Relaxed structures from a DFT study of interstitial H in amorphous In-Ga-Zn oxide (In:Ga:Zn = 2:3:1)

They can include metastable forms and reference structures, such as a clean host or a free molecule. Learned potentials proposed many of the starting structures, and made any amorphous part.

A periodic cell (Ga36HIn24O102Zn12, charge +1), relaxed in HSE06:
175
Lattice="13.0269 0 0 0 13.0269 0 0 0 13.0269" pbc="T T T"
O 0.761 0.578 0.038
O 9.53 1.748 0.005
Ga 3.831 9.634 0.138
O 6.626 6.558 0.201
Ga 9.557 8.753 0.199
In 2.229 6.051 0.337
O 11.254 9.626 0.354
Ga 9.946 0.074 0.553
O 3.434 7.85 0.595
O 5.462 10.495 0.556
O 3.253 0.105 0.699
Ga 1.91 11.875 0.85
O 8.459 12.106 0.874
Ga 4.817 12.222 1.067
In 4.548 3.671 1.208
O 6.156 2.353 1.255
O 2.506 3.204 1.337
In 9.958 3.4 1.269
O 0.525 6.396 1.323
Zn 6.803 9.19 1.253
O 12.029 2.921 1.419
Ga 12.516 4.8 1.403
In 12.711 0.933 1.829
O 3.298 10.848 1.802
O 9.392 8.171 1.922
O 0.397 11.769 1.908
Ga 6.615 6.252 2.013
O 10.776 0.33 2.208
O 10.806 5.162 2.194
In 12.33 10.024 2.155
Zn 4.028 7.475 2.359
O 5.963 12.841 2.402
O 8.184 5.548 2.544
Ga 7.565 11.886 2.474
O 5.966 7.925 2.562
O 8.63 2.549 2.698
O 5.343 5.012 2.654
Ga 6.81 1.541 2.828
O 2.853 5.975 2.843
Ga 9.734 6.564 2.839
Ga 1.721 3.082 2.993
O 0.858 8.986 2.988
O 7.508 10.119 2.96
O 0.48 4.421 3.156
O 1.077 1.375 3.28
In 1.005 6.907 3.375
O 10.736 10.305 3.45
Ga 9.118 9.367 3.648
In 2.598 10.232 3.599
O 8.055 0.074 3.761
O 3.547 8.434 3.924
In 9.83 1.205 3.97
Ga 4.009 5.055 3.974
O 12.101 6.614 3.992
In 7.936 4.057 4.088
Zn 5.581 9.24 4.109
O 6.218 2.669 4.166
O 3.171 3.404 4.175
In 11.784 4.537 4.327
O 9.507 7.677 4.349
O 4.6 10.83 4.591
O 11.287 2.483 4.667
O 9.786 4.853 4.888
O 1.487 11.218 4.937
In 1.133 0.229 5.045
Zn 11.436 7.944 5.102
Zn 11.215 11.212 5.091
O 3.31 0.512 5.168
O 7.144 5.497 5.304
O 8.642 10.188 5.425
O 8.54 2.338 5.53
O 1.574 7.088 5.533
Ga 3.171 2.272 5.644
O 4.261 5.885 5.59
Ga 3.371 7.694 5.631
Ga 4.598 12.321 5.594
O 9.966 12.75 5.673
Zn 8.997 6.364 5.943
O 5.257 8.273 5.923
In 7.985 12.166 5.901
O 12.448 12.563 5.904
O 6.177 0.156 5.979
O 11.969 9.591 6.023
O 1.39 2.053 6.119
In 6.58 2.2 6.196
Ga 6.204 6.664 6.295
In 10.193 3.222 6.392
O 12.178 4.387 6.59
In 0.944 10.066 6.583
O 10.723 7.152 6.745
O 2.876 9.208 6.67
O 4.512 2.715 6.846
O 7.739 7.552 6.919
Ga 7.916 9.323 6.924
O 1.996 4.527 7.022
Ga 11.171 0.156 7.06
Ga 0.577 3.339 7.137
Ga 4.668 9.725 7.13
O 6.464 10.436 7.13
Ga 1.452 6.278 7.172
O 4.211 11.626 7.363
In 4.02 4.836 7.615
O 10.988 1.816 7.725
O 9.434 4.679 7.739
O 5.845 5.788 7.897
In 10.982 8.864 7.875
O 1.216 11.652 7.933
O 3.054 6.718 8.034
O 8.116 12.627 8.043
O 7.088 2.785 8.158
In 11.258 5.729 8.157
O 9.141 9.677 8.285
O 0.185 6.673 8.404
Zn 6.164 11.883 8.486
O 11.192 11.952 8.5
Ga 2.893 12.128 8.549
O 12.852 9.469 8.571
O 2.853 0.973 8.66
Ga 4.478 1.921 8.653
O 4.752 8.926 8.831
O 0.398 2.888 8.894
Ga 8.214 4.039 8.932
O 5.604 0.623 9.144
Ga 12.871 11.535 9.174
O 4.124 3.585 9.305
In 9.273 11.479 9.412
In 7.607 1.16 9.524
Zn 11.201 2.594 9.488
Ga 6.346 6.399 9.545
O 10.649 7.372 9.49
Ga 3.554 7.694 9.521
Ga 1.424 1.581 9.645
Ga 0.324 8.022 9.641
O 9.214 2.708 9.89
O 11.556 4.666 9.933
O 0.349 0.141 10.086
O 7.134 7.971 10.096
O 3.09 11.352 10.13
O 7.591 5.222 10.201
Zn 9.073 8.354 10.229
O 2.023 8.51 10.212
O 6.722 10.887 10.17
Ga 5.862 9.319 10.292
O 4.633 6.385 10.381
O 10.073 10.087 10.8
O 8.565 12.803 10.847
Ga 1.909 10.281 10.894
O 0.033 10.684 10.868
In 0.183 3.917 11.138
O 11.92 2.217 11.242
O 1.878 2.536 11.168
In 3.514 4.164 11.151
O 7.083 2.29 11.322
In 11.045 6.16 11.347
O 12.592 7.69 11.304
O 1.779 5.308 11.431
O 4.624 8.865 11.567
Ga 12.549 0.596 11.698
Ga 8.818 2.763 11.7
Ga 11.469 10.61 11.842
H 0.2 7.59 12.017
Zn 8.025 5.85 12.136
O 9.476 7.294 12.052
In 7.357 11.544 12.1
O 4.336 2.584 12.331
Zn 4.966 7.011 12.314
O 11.257 12.419 12.374
Ga 5.917 1.651 12.54
O 9.159 4.348 12.561
O 12.145 4.955 12.605
O 5.834 12.886 12.601
O 2.184 10.409 12.669
O 7.984 9.599 12.812
Zn 2.508 1.712 12.914
O 4.09 5.249 12.922

A periodic cell (Ga36HIn24O102Zn12, charge +1), relaxed in r2SCAN:
175
Lattice="13.0269 0 0 0 13.0269 0 0 0 13.0269" pbc="T T T"
O 9.562 1.737 0.072
Ga 3.897 9.781 0.121
O 0.75 0.487 0.175
O 6.581 6.285 0.177
Ga 9.499 8.702 0.207
O 11.182 9.59 0.373
O 5.551 10.699 0.528
Ga 9.927 0.04 0.597
O 2.998 8.211 0.601
O 3.301 0.284 0.801
Ga 1.953 12.037 0.827
O 8.442 12.062 0.943
Ga 4.876 12.413 1.073
In 4.38 3.996 1.168
Zn 6.746 9.202 1.212
O 6.04 2.592 1.28
O 2.496 3.145 1.419
In 9.98 3.379 1.358
Ga 12.681 4.71 1.432
O 0.631 6.31 1.366
O 12.041 2.882 1.532
O 3.375 10.943 1.781
O 9.329 8.116 1.937
In 12.704 0.938 1.971
Ga 6.599 6.236 2.004
In 12.196 10.004 2.145
O 0.593 11.57 2.065
O 10.883 5.158 2.201
Zn 3.791 7.487 2.178
O 10.789 0.24 2.259
O 5.804 7.914 2.366
O 6.03 12.961 2.462
O 8.175 5.511 2.562
Ga 7.571 11.862 2.564
O 8.571 2.442 2.724
O 5.358 5.029 2.738
Ga 6.689 1.713 2.757
Ga 9.737 6.504 2.844
O 7.407 10.049 2.998
Ga 1.797 3.019 3.086
O 0.613 8.867 3.061
O 0.554 4.364 3.229
O 2.94 6.08 3.161
In 2.203 10.202 3.279
O 1.132 1.31 3.378
In 1.001 6.782 3.383
O 10.625 10.314 3.422
Ga 9.069 9.292 3.67
O 3.533 8.656 3.841
Zn 5.548 9.271 3.922
In 9.788 1.091 4.047
O 8.169 12.813 3.964
In 7.951 4.029 4.125
Ga 4.101 5.05 4.116
O 6.21 2.692 4.239
O 12.175 6.501 4.174
O 3.225 3.405 4.27
In 11.805 4.443 4.325
O 9.532 7.598 4.363
O 11.303 2.386 4.646
O 9.807 4.805 4.891
O 1.78 11.141 5.03
In 1.203 0.139 5.144
O 4.976 10.717 5.064
Zn 11.058 11.133 5.117
O 3.376 0.493 5.156
Zn 11.418 7.87 5.151
O 7.132 5.417 5.387
Ga 3.435 7.789 5.495
O 8.821 10.081 5.468
O 8.591 2.309 5.562
O 1.637 7.263 5.618
Ga 3.243 2.24 5.694
O 4.264 5.912 5.747
Ga 4.69 12.391 5.657
O 5.303 8.239 5.824
O 12.45 12.443 5.818
O 9.973 12.694 5.828
Zn 9.015 6.271 6.006
O 11.982 9.552 5.996
In 7.98 12.061 6.014
O 6.24 0.211 6.102
O 1.475 1.999 6.219
In 6.645 2.23 6.276
Ga 6.203 6.635 6.347
In 10.278 3.147 6.42
O 12.227 4.327 6.623
In 0.952 10.028 6.566
O 10.675 7.157 6.835
O 4.561 2.665 6.916
Ga 4.978 9.853 6.87
O 7.758 7.488 6.955
O 2.944 9.133 6.992
Ga 8.08 9.233 6.964
Ga 11.27 0.067 7.093
O 2.033 4.583 7.051
Ga 0.649 3.324 7.185
Ga 1.469 6.324 7.172
O 6.744 10.493 7.183
O 4.356 11.67 7.437
O 11.153 1.754 7.732
O 9.512 4.648 7.718
In 4.067 4.795 7.695
O 1.168 11.774 7.812
In 11.098 8.915 7.883
O 5.86 5.772 7.959
O 7.135 2.799 8.244
In 11.314 5.721 8.205
O 8.143 12.653 8.162
O 0.188 6.708 8.369
O 2.944 6.72 8.442
O 9.226 9.607 8.377
Ga 2.88 12.027 8.454
O 12.998 9.485 8.593
Zn 6.194 11.889 8.596
O 11.234 11.887 8.553
Ga 4.502 1.866 8.735
O 4.972 8.964 8.681
O 2.924 0.818 8.8
O 0.49 2.825 8.941
Ga 3.171 8.738 8.879
Ga 8.341 4.004 8.958
Ga 12.928 11.468 9.186
O 5.641 0.62 9.308
O 3.969 3.494 9.314
H 2.576 6.385 9.298
Zn 11.278 2.504 9.503
In 9.256 11.46 9.49
In 7.645 1.169 9.635
Ga 6.452 6.314 9.616
O 11.018 7.527 9.613
O 2.914 10.638 9.626
Ga 1.493 1.497 9.728
Ga 0.097 7.91 9.821
O 9.326 2.649 9.905
O 11.562 4.665 9.988
O 7.246 7.925 10.095
O 0.472 0.01 10.196
O 7.868 5.263 10.183
O 6.709 10.862 10.233
Zn 9.188 8.31 10.252
O 1.946 8.397 10.277
Ga 5.935 9.217 10.289
O 4.946 6.027 10.59
O 1.813 5.391 10.907
O 10.016 10.068 10.878
O 12.989 10.602 10.928
In 0.3 3.878 11.005
Ga 1.766 10.13 10.969
O 8.582 12.794 10.972
In 3.66 4.432 11.135
O 11.969 2.15 11.254
O 1.883 2.448 11.254
O 7.187 2.438 11.373
In 11.237 6.136 11.549
O 12.916 7.47 11.597
Ga 8.971 2.784 11.725
O 4.79 8.845 11.7
Ga 12.594 0.547 11.767
Ga 11.407 10.604 11.892
Zn 8.086 5.779 12.143
O 9.544 7.242 12.056
In 7.276 11.567 12.169
O 4.372 2.858 12.329
Zn 4.95 6.971 12.3
O 11.268 12.395 12.442
O 2.438 10.814 12.472
O 5.864 0.087 12.628
Ga 5.943 1.896 12.57
O 9.357 4.368 12.586
O 12.418 4.81 12.626
In 1.665 6.685 12.639
O 7.938 9.547 12.809
Zn 2.574 1.833 12.951
O 3.651 5.603 13.023

A periodic cell (Ga36HIn24O102Zn12, charge +1), relaxed in HSE06:
175
Lattice="13.0269 0 0 0 13.0269 0 0 0 13.0269" pbc="T T T"
O 9.566 1.726 0.078
Ga 3.891 9.77 0.122
O 0.732 0.477 0.199
O 6.597 6.317 0.188
Ga 9.502 8.699 0.201
O 11.185 9.587 0.364
O 5.54 10.69 0.537
Ga 9.934 0.037 0.608
O 3.011 8.187 0.594
O 3.3 0.252 0.784
Ga 1.95 12.013 0.832
O 8.443 12.069 0.937
Ga 4.88 12.402 1.072
In 4.376 3.986 1.157
Zn 6.758 9.214 1.219
O 6.024 2.588 1.269
O 2.519 3.119 1.438
In 9.959 3.376 1.361
Ga 12.641 4.718 1.427
O 0.63 6.288 1.359
O 12.011 2.893 1.519
O 3.361 10.922 1.786
O 9.329 8.118 1.927
In 12.689 0.972 1.967
Ga 6.583 6.236 2.009
In 12.2 9.985 2.131
O 0.597 11.525 2.052
O 10.862 5.162 2.214
Zn 3.793 7.495 2.195
O 10.795 0.255 2.264
O 5.806 7.919 2.376
O 6.042 12.974 2.452
O 8.151 5.52 2.59
Ga 7.579 11.874 2.559
O 8.561 2.454 2.729
O 5.326 5.036 2.721
Ga 6.681 1.734 2.752
Ga 9.711 6.509 2.831
O 0.61 8.843 3.035
O 7.427 10.062 2.994
Ga 1.792 3.018 3.089
O 0.531 4.341 3.211
O 2.928 6.095 3.178
In 2.178 10.192 3.273
O 1.109 1.312 3.377
In 0.995 6.771 3.37
O 10.651 10.302 3.423
Ga 9.082 9.306 3.67
O 3.524 8.67 3.847
Zn 5.534 9.276 3.925
O 8.189 12.805 3.964
In 9.777 1.102 4.05
In 7.96 4.033 4.146
Ga 4.085 5.05 4.113
O 6.223 2.699 4.246
O 12.213 6.478 4.212
O 3.213 3.405 4.277
In 11.803 4.443 4.333
O 9.556 7.609 4.346
O 11.281 2.398 4.642
O 9.812 4.802 4.907
O 1.74 11.144 5.007
In 1.203 0.145 5.135
O 4.978 10.719 5.077
Zn 11.077 11.138 5.118
O 3.376 0.487 5.166
Zn 11.429 7.86 5.153
O 7.146 5.438 5.383
Ga 3.43 7.793 5.493
O 8.822 10.089 5.464
O 8.591 2.32 5.563
O 1.657 7.244 5.625
Ga 3.247 2.235 5.695
O 4.274 5.899 5.741
Ga 4.696 12.392 5.667
O 5.282 8.236 5.837
O 12.459 12.466 5.83
O 9.981 12.695 5.826
Zn 9.016 6.291 5.992
O 11.995 9.55 6.005
In 7.993 12.062 6.011
O 6.254 0.206 6.079
O 1.481 1.999 6.216
In 6.652 2.214 6.277
Ga 6.202 6.637 6.345
In 10.276 3.152 6.419
O 12.237 4.314 6.625
In 0.948 10.055 6.571
O 10.682 7.152 6.842
O 4.564 2.656 6.917
O 7.753 7.508 6.932
Ga 4.985 9.859 6.869
O 2.919 9.153 6.989
Ga 8.088 9.246 6.962
Ga 11.268 0.083 7.091
O 2.044 4.58 7.072
Ga 0.661 3.321 7.192
Ga 1.487 6.321 7.178
O 6.75 10.497 7.177
O 4.354 11.677 7.439
O 11.129 1.762 7.734
O 9.543 4.632 7.743
In 4.076 4.792 7.688
O 1.172 11.771 7.826
In 11.106 8.901 7.878
O 5.854 5.779 7.955
O 7.171 2.79 8.228
In 11.336 5.713 8.194
O 8.148 12.643 8.158
O 0.196 6.714 8.359
O 2.96 6.729 8.43
O 9.248 9.615 8.362
Ga 2.884 12.037 8.46
O 12.983 9.494 8.591
Zn 6.202 11.88 8.608
O 11.24 11.915 8.559
Ga 4.491 1.869 8.736
O 4.963 8.987 8.676
O 2.919 0.823 8.821
O 0.49 2.817 8.941
Ga 3.165 8.77 8.859
Ga 8.358 3.996 8.968
Ga 12.923 11.473 9.189
O 5.65 0.633 9.28
O 3.985 3.504 9.311
H 2.607 6.411 9.288
Zn 11.27 2.518 9.508
In 9.28 11.47 9.475
In 7.647 1.164 9.622
Ga 6.449 6.305 9.614
O 11.033 7.529 9.61
O 2.915 10.658 9.635
Ga 1.479 1.496 9.742
Ga 0.114 7.92 9.804
O 9.319 2.646 9.933
O 11.585 4.685 9.986
O 7.236 7.923 10.081
O 0.472 0.004 10.21
O 7.856 5.253 10.18
Zn 9.186 8.322 10.248
O 1.949 8.416 10.242
Ga 5.924 9.211 10.29
O 6.681 10.857 10.25
O 4.95 6.013 10.592
O 10.024 10.08 10.862
O 12.989 10.602 10.924
O 8.568 12.78 10.945
In 0.286 3.871 11.032
O 1.807 5.364 10.956
Ga 1.764 10.134 10.963
In 3.661 4.431 11.132
O 11.985 2.142 11.247
O 1.86 2.438 11.267
O 7.17 2.4 11.367
In 11.277 6.185 11.515
O 12.954 7.478 11.583
Ga 8.936 2.763 11.745
O 4.791 8.839 11.704
Ga 12.597 0.542 11.776
Ga 11.407 10.607 11.888
O 9.566 7.242 12.046
Zn 8.093 5.783 12.143
In 7.28 11.568 12.161
O 4.363 2.853 12.32
Zn 4.958 6.96 12.299
O 11.266 12.393 12.442
O 2.427 10.787 12.479
O 5.865 0.073 12.632
Ga 5.923 1.88 12.564
O 9.28 4.331 12.631
O 12.366 4.821 12.622
In 1.678 6.671 12.655
O 7.952 9.56 12.81
Zn 2.577 1.82 12.957
O 3.663 5.585 13.021

A periodic cell (Ga36HIn24O102Zn12, charge +1), relaxed in r2SCAN:
175
Lattice="13.0269 0 0 0 13.0269 0 0 0 13.0269" pbc="T T T"
O 0.78 0.559 0.039
O 9.542 1.743 0.017
O 3.933 5.284 0.126
O 6.533 6.383 0.143
Ga 3.801 9.684 0.127
Ga 9.555 8.765 0.211
O 11.251 9.639 0.375
O 3.189 7.903 0.46
O 5.473 10.533 0.494
Ga 9.945 0.061 0.563
H 3.112 5.429 0.625
O 3.266 0.13 0.677
Ga 1.891 11.922 0.825
O 8.466 12.07 0.898
Ga 4.827 12.252 1.045
Zn 6.758 9.181 1.223
O 6.22 2.326 1.277
In 10.01 3.392 1.286
In 4.57 3.587 1.347
O 0.649 6.375 1.344
O 12.098 2.93 1.394
O 2.562 3.072 1.426
Ga 12.627 4.801 1.398
O 3.313 10.855 1.76
In 12.736 0.936 1.86
O 9.396 8.175 1.938
Ga 6.58 6.231 1.978
O 0.424 11.784 1.957
O 10.786 0.33 2.215
O 10.86 5.169 2.174
Zn 3.835 7.432 2.217
In 12.329 10.034 2.185
O 5.831 7.9 2.405
O 5.959 12.809 2.411
O 8.177 5.578 2.533
Ga 7.552 11.834 2.492
O 8.662 2.54 2.711
O 5.42 4.945 2.738
Ga 6.85 1.491 2.847
Ga 9.758 6.552 2.843
O 2.911 5.934 2.985
O 0.882 8.976 2.962
O 7.451 10.058 2.979
Ga 1.754 3.074 3.064
O 0.518 4.429 3.18
O 1.076 1.375 3.343
In 1.048 6.873 3.377
O 10.707 10.319 3.456
In 2.598 10.248 3.572
Ga 9.109 9.337 3.657
O 8.06 0.043 3.762
O 3.567 8.433 3.856
In 9.845 1.188 3.99
O 12.116 6.624 3.99
Zn 5.556 9.223 4.035
In 7.912 4.06 4.061
Ga 4.079 5.035 4.059
O 6.218 2.629 4.16
O 3.209 3.385 4.246
In 11.792 4.539 4.316
O 9.501 7.649 4.367
O 4.599 10.832 4.559
O 11.318 2.475 4.67
O 9.781 4.854 4.862
O 1.485 11.193 4.95
In 1.128 0.208 5.096
Zn 11.438 7.93 5.114
Zn 11.198 11.201 5.102
O 3.302 0.495 5.218
O 7.128 5.397 5.401
O 8.667 10.17 5.431
O 8.554 2.313 5.54
O 1.585 7.136 5.555
Ga 3.397 7.71 5.578
Ga 4.604 12.303 5.596
Ga 3.17 2.254 5.713
O 4.297 5.896 5.669
O 9.956 12.743 5.693
O 5.288 8.28 5.885
In 7.973 12.148 5.92
O 12.43 12.533 5.928
O 6.172 0.156 6.002
Zn 8.996 6.322 5.975
O 11.969 9.584 6.02
O 1.386 2.036 6.189
In 6.585 2.218 6.208
Ga 6.192 6.64 6.329
In 10.202 3.225 6.394
O 12.167 4.393 6.603
In 0.968 10.025 6.598
O 2.921 9.192 6.68
O 10.706 7.162 6.758
O 4.525 2.716 6.893
O 7.741 7.522 6.93
Ga 7.932 9.293 6.923
O 1.995 4.548 7.007
Ga 11.16 0.148 7.081
Ga 4.702 9.696 7.148
O 6.489 10.425 7.146
Ga 0.576 3.362 7.157
Ga 1.473 6.311 7.196
O 4.243 11.61 7.377
O 11.031 1.822 7.737
O 9.42 4.7 7.725
In 4.016 4.829 7.669
In 11.007 8.895 7.878
O 1.23 11.682 7.911
O 5.84 5.802 7.966
O 3.05 6.698 8.117
O 8.121 12.628 8.063
O 7.073 2.788 8.188
In 11.261 5.744 8.172
O 9.135 9.652 8.31
O 0.18 6.694 8.406
Zn 6.159 11.887 8.489
O 11.185 11.934 8.516
Ga 2.91 12.131 8.542
O 12.912 9.474 8.574
O 2.887 0.976 8.69
Ga 4.521 1.931 8.706
O 0.434 2.933 8.937
Ga 8.22 4.043 8.934
O 4.781 8.876 8.854
O 5.615 0.606 9.203
Ga 12.886 11.564 9.162
O 4.127 3.583 9.367
In 9.249 11.457 9.444
In 7.629 1.159 9.548
Zn 11.213 2.594 9.5
O 10.709 7.427 9.52
Ga 6.351 6.375 9.619
Ga 3.566 7.671 9.583
Ga 1.466 1.604 9.67
Ga 0.276 8.014 9.698
O 9.243 2.708 9.878
O 11.526 4.684 9.954
O 0.37 0.167 10.09
O 7.151 7.952 10.145
O 3.118 11.299 10.102
O 7.626 5.21 10.231
Zn 9.083 8.345 10.24
O 6.751 10.882 10.164
O 2.033 8.46 10.329
Ga 5.89 9.311 10.311
O 4.627 6.328 10.49
O 10.061 10.07 10.839
Ga 1.886 10.292 10.875
O 0.023 10.705 10.855
O 8.582 12.808 10.892
In 0.211 3.945 11.07
O 1.91 2.576 11.207
In 3.512 4.25 11.208
O 1.795 5.426 11.217
O 11.922 2.24 11.261
O 7.123 2.34 11.324
In 11.126 6.242 11.379
O 12.754 7.666 11.411
O 4.636 8.861 11.586
Ga 12.548 0.609 11.707
Ga 8.875 2.783 11.7
Ga 11.476 10.608 11.853
O 9.481 7.293 12.076
In 7.338 11.543 12.121
Zn 8.056 5.83 12.152
O 4.392 2.697 12.374
Zn 4.868 7.03 12.39
O 11.265 12.42 12.381
Ga 5.956 1.704 12.537
O 9.246 4.363 12.562
O 12.305 5.028 12.593
In 1.343 6.987 12.558
O 5.835 12.937 12.582
O 2.14 10.45 12.652
O 7.958 9.571 12.814
Zn 2.519 1.742 12.93

A periodic cell (Ga36HIn24O102Zn12, charge +1), relaxed in HSE06:
175
Lattice="13.0269 0 0 0 13.0269 0 0 0 13.0269" pbc="T T T"
O 9.548 1.742 0.021
O 0.77 0.58 0.056
O 3.966 5.252 0.098
Ga 3.784 9.66 0.131
O 6.547 6.412 0.156
Ga 9.552 8.767 0.204
O 11.248 9.643 0.364
O 3.176 7.875 0.454
O 5.434 10.508 0.529
Ga 9.958 0.07 0.575
H 3.157 5.425 0.595
O 3.267 0.089 0.666
Ga 1.893 11.892 0.842
O 8.477 12.082 0.885
Ga 4.834 12.234 1.042
Zn 6.759 9.194 1.231
O 6.212 2.311 1.278
In 9.996 3.394 1.29
In 4.577 3.572 1.339
O 12.069 2.938 1.389
O 2.587 3.049 1.444
Ga 12.597 4.807 1.408
O 0.613 6.384 1.359
O 3.267 10.824 1.777
In 12.73 0.952 1.86
O 9.39 8.175 1.924
O 0.4 11.778 1.928
Ga 6.563 6.23 1.986
O 10.793 0.346 2.224
O 10.839 5.178 2.185
Zn 3.829 7.433 2.224
In 12.326 10.034 2.171
O 5.825 7.902 2.418
O 5.966 12.808 2.401
Ga 7.564 11.849 2.477
O 8.153 5.583 2.556
O 8.662 2.559 2.719
O 5.381 4.952 2.717
Ga 9.729 6.557 2.826
Ga 6.851 1.497 2.855
O 2.889 5.943 2.991
O 0.854 8.977 2.977
O 7.483 10.078 2.96
Ga 1.752 3.07 3.065
O 0.498 4.401 3.165
O 1.063 1.373 3.344
In 1.042 6.881 3.38
O 10.723 10.314 3.454
In 2.579 10.236 3.589
O 8.065 0.063 3.742
Ga 9.118 9.351 3.65
O 3.547 8.432 3.865
In 9.841 1.206 3.99
O 12.15 6.597 4.034
Zn 5.522 9.213 4.042
In 7.926 4.062 4.083
Ga 4.057 5.038 4.055
O 6.234 2.636 4.172
O 3.196 3.388 4.254
In 11.792 4.539 4.327
O 9.525 7.662 4.347
O 4.588 10.832 4.56
O 11.3 2.489 4.676
O 9.787 4.852 4.88
O 1.484 11.201 4.957
In 1.139 0.215 5.094
Zn 11.446 7.923 5.117
Zn 11.218 11.204 5.101
O 3.308 0.497 5.226
O 7.139 5.434 5.377
O 8.649 10.183 5.424
O 8.553 2.325 5.546
O 1.599 7.113 5.56
Ga 3.392 7.704 5.587
Ga 4.606 12.298 5.598
Ga 3.176 2.255 5.716
O 4.298 5.888 5.663
O 9.96 12.749 5.682
O 5.27 8.274 5.894
In 7.986 12.155 5.915
O 12.434 12.562 5.911
O 6.184 0.146 5.978
Zn 8.997 6.348 5.956
O 11.985 9.585 6.026
O 1.395 2.036 6.189
In 6.591 2.198 6.21
Ga 6.194 6.646 6.325
In 10.201 3.233 6.397
O 12.177 4.386 6.611
In 0.97 10.041 6.606
O 2.909 9.194 6.679
O 10.708 7.163 6.766
O 4.532 2.711 6.896
O 7.737 7.543 6.912
Ga 7.931 9.31 6.923
O 2.005 4.538 7.033
Ga 11.166 0.165 7.065
Ga 0.584 3.356 7.164
Ga 1.48 6.299 7.197
Ga 4.692 9.695 7.153
O 6.477 10.418 7.152
O 4.235 11.61 7.376
O 11.012 1.828 7.734
O 9.447 4.687 7.75
In 4.024 4.832 7.671
In 11.018 8.886 7.873
O 1.227 11.681 7.92
O 5.84 5.806 7.956
O 3.056 6.692 8.112
O 8.122 12.621 8.052
O 7.105 2.782 8.174
In 11.272 5.745 8.169
O 9.158 9.667 8.288
O 0.186 6.701 8.396
Zn 6.169 11.876 8.501
O 11.197 11.96 8.506
Ga 2.908 12.136 8.543
O 12.904 9.476 8.572
O 2.882 0.978 8.704
Ga 4.51 1.931 8.703
O 0.43 2.921 8.936
Ga 8.233 4.038 8.943
O 4.776 8.886 8.859
O 5.625 0.618 9.174
Ga 12.885 11.572 9.167
O 4.132 3.586 9.366
In 9.277 11.47 9.416
In 7.629 1.16 9.536
Zn 11.205 2.606 9.5
O 10.722 7.435 9.515
Ga 6.353 6.377 9.609
Ga 3.571 7.672 9.57
Ga 1.456 1.602 9.679
Ga 0.296 8.021 9.684
O 9.236 2.708 9.901
O 11.546 4.706 9.958
O 0.371 0.165 10.106
O 7.153 7.954 10.129
O 3.098 11.319 10.105
O 7.618 5.207 10.225
Zn 9.091 8.356 10.234
O 6.732 10.877 10.181
O 2.043 8.479 10.288
Ga 5.885 9.303 10.32
O 4.633 6.339 10.47
O 10.063 10.094 10.826
O 0.019 10.703 10.85
Ga 1.885 10.292 10.872
O 8.583 12.8 10.852
In 0.201 3.941 11.085
O 1.903 2.573 11.211
In 3.498 4.209 11.209
O 11.937 2.241 11.251
O 7.115 2.303 11.327
O 1.799 5.396 11.257
In 11.159 6.275 11.363
O 12.795 7.657 11.4
O 4.641 8.853 11.598
Ga 12.553 0.616 11.717
Ga 8.851 2.771 11.716
Ga 11.472 10.621 11.85
O 9.503 7.295 12.066
In 7.372 11.552 12.101
Zn 8.061 5.836 12.151
O 4.388 2.668 12.375
Zn 4.878 7.015 12.373
O 11.269 12.429 12.385
Ga 5.95 1.678 12.543
O 9.194 4.34 12.596
O 12.299 5.045 12.594
In 1.331 6.949 12.582
O 2.14 10.438 12.647
O 5.855 12.91 12.589
O 7.964 9.589 12.814
Zn 2.519 1.721 12.945
